Relaxed surfaces of PoSeBe2 (I-42d)

Miller indices refer to the conventional cell with roughly a = 5.5 Å, c = 10.9 Å. A slab's termination, or an adsorbate's site, needn't be the most stable one. Unless it was free, the lattice is the bulk crystal's, which may come from another functional.

A (110) slab (12 Be, 6 Po and 6 Se atoms), relaxed in r2SCAN:
24
Lattice="6.7394 0 0 -2.2201 6.3632 0 0 0 24.3698" pbc="T T F"
Po 2.291 3.128 7.032
Se -0.003 0.033 7.282
Be 2.647 5.452 7.72
Be 0.148 2.133 7.857
Be -1.238 5.494 9.066
Se 5.562 3.231 9.226
Po 3.297 0.048 9.31
Be 3.367 2.572 9.294
Be 0.036 2.558 11.047
Po 6.682 0.032 11.221
Se 2.201 3.227 11.154
Be 2.11 5.487 11.42
Be 3.22 2.305 12.95
Po 5.572 3.214 13.149
Se 3.311 0.046 13.216
Be -1.074 5.74 13.322
Se 6.672 0.049 15.144
Po 2.187 3.23 15.059
Be 2.257 5.754 15.076
Be -0.128 2.313 15.304
Be -0.962 5.315 16.513
Be 3.757 2.271 16.649
Se -1.113 3.215 17.088
Po 1.181 6.309 17.338

A (102) slab (24 Be, 12 Po and 12 Se atoms), relaxed in r2SCAN:
48
Lattice="5.5188 0 0 0 15.5753 0 0 0 24.3477" pbc="T T F"
Po 0.043 15.56 6.996
Po 5.506 11.594 7.053
Se 0.04 3.991 7.273
Se 5.495 7.799 7.326
Be 4.526 2.139 7.64
Be 4.612 5.864 7.781
Be 4.286 13.618 7.801
Be 4.39 9.563 7.929
Be 1.282 7.947 9.123
Be 1.48 11.638 9.139
Po 2.669 1.935 9.199
Be 1.097 3.916 9.23
Be 1.289 15.392 9.239
Po 2.671 5.861 9.269
Se 2.678 9.724 9.306
Se 2.674 13.59 9.266
Be 4.054 13.759 11.072
Se 5.451 15.547 11.106
Be 4.287 1.919 11.152
Se 5.448 3.877 11.188
Po 5.455 11.663 11.168
Po 5.454 7.784 11.263
Be 3.839 9.728 11.285
Be 4.071 5.677 11.376
Be 1.312 4.014 12.971
Po 2.694 1.908 13.085
Be 1.079 15.539 13.063
Se 2.688 5.814 13.16
Be 1.527 7.773 13.195
Se 2.692 9.72 13.242
Po 2.696 13.604 13.18
Be 1.295 11.508 13.276
Se 5.437 15.543 15.042
Po 5.431 3.831 15.079
Be 3.857 5.775 15.117
Po 5.429 7.757 15.149
Be 4.048 9.875 15.109
Se 5.433 11.677 15.082
Be 4.042 1.744 15.225
Be 4.239 13.63 15.208
Be 1.631 0.129 16.418
Be 1.527 11.65 16.546
Be 1.853 3.828 16.567
Be 1.766 7.553 16.708
Se 2.735 1.893 17.022
Se 2.799 5.701 17.075
Po 2.746 13.673 17.295
Po 2.803 9.707 17.352

A (103) slab (32 Be, 16 Po and 16 Se atoms), relaxed in r2SCAN with the first 22 atoms held:
64
Lattice="10.3118 0 0 2.9536 10.635 0 0 0 26.5079" pbc="T T F"
Se 11.011 2.67 11.346
Se 12.488 7.987 11.346
Be 2.849 3.274 11.728
Be 4.326 8.592 11.728
Se 4.379 1.648 12.109
Se 5.856 6.965 12.109
Be 6.409 2.516 12.614
Be 7.886 7.833 12.614
Po 8.058 0.626 12.872
Po 9.535 5.943 12.872
Be 10.326 1.658 13.254
Be 11.803 6.976 13.254
Po 2.902 4.922 13.635
Po 4.379 10.239 13.635
Be 3.812 0.373 13.894
Be 5.289 5.691 13.894
Se 6.581 3.9 14.398
Se 8.058 9.217 14.398
Be 8.73 4.505 14.78
Be 10.207 9.822 14.78
Se 10.26 2.878 15.161
Se 11.737 8.196 15.161
Po 1.215 2.092 7.259
Po 2.933 7.95 7.262
Be 3.252 10.355 7.914
Se 5.156 1.267 8.238
Be 3.471 2.616 8.255
Se 6.66 6.588 8.269
Be 5.14 8.078 8.276
Be 7.057 1.841 9.047
Se 10.283 5.747 9.004
Se 8.779 0.427 9.14
Be 8.592 7.068 9.088
Be 1.927 6.721 9.433
Be 0.43 1.435 9.548
Po 3.56 4.686 9.679
Po 5.138 10.012 9.847
Be 4.498 0.434 10.186
Be 5.881 5.693 10.153
Po 7.361 3.716 10.571
Po 8.823 9.017 10.572
Be 9.787 4.532 10.79
Be 11.219 9.762 10.884
Be 3.433 9.049 15.621
Be 1.954 3.854 15.72
Po 3.605 1.901 15.93
Po 5.108 7.181 15.94
Be 5.859 2.922 16.327
Be 7.375 8.141 16.35
Po 7.282 0.819 16.658
Po 8.856 6.086 16.832
Be 9.845 1.68 16.956
Be 11.305 6.981 17.078
Be 2.88 0.13 17.446
Be 4.314 5.402 17.433
Se 3.642 10.437 17.359
Se 2.176 5.14 17.512
Be 7.855 4.261 18.247
Be 9.247 9.807 18.239
Se 5.723 3.976 18.255
Se 7.168 9.311 18.255
Be 9.075 0.149 18.595
Po 9.522 2.65 19.244
Po 11.067 8.555 19.251

A (112) slab (16 Be, 8 Po and 8 Se atoms), relaxed in r2SCAN with the first 12 atoms held:
32
Lattice="6.7394 0 0 0 7.8047 0 0 0 27.0264" pbc="T T F"
Po 2.22 0 11.255
Po 5.59 1.951 11.255
Se 2.22 3.902 11.255
Se 5.59 5.854 11.255
Be 2.301 3.745 13.513
Be 5.671 6.01 13.513
Be 2.119 0.157 13.769
Be 5.489 1.794 13.769
Se 6.7 0 14.437
Se 3.33 1.951 14.437
Po 6.7 3.902 14.437
Po 3.33 5.854 14.437
Po 4.606 3.871 7.947
Po 1.008 5.762 7.892
Be 3.403 5.979 7.903
Be 0.05 0.162 8.028
Be 3.212 1.852 8.029
Se 4.523 0.046 8.119
Se 1.097 2.016 8.101
Be 1.203 2.113 10.334
Be 4.569 7.655 10.418
Be 4.364 4.047 10.506
Be 0.997 5.701 10.495
Be 3.362 2.106 16.526
Be 0.115 7.646 16.751
Be 6.686 4.102 16.983
Be 3.069 5.714 16.99
Se 4.39 3.902 17.621
Se 1.003 5.877 17.697
Po 4.485 0.038 17.833
Po 1.116 2.001 17.901
Be 3.502 2.173 18.572
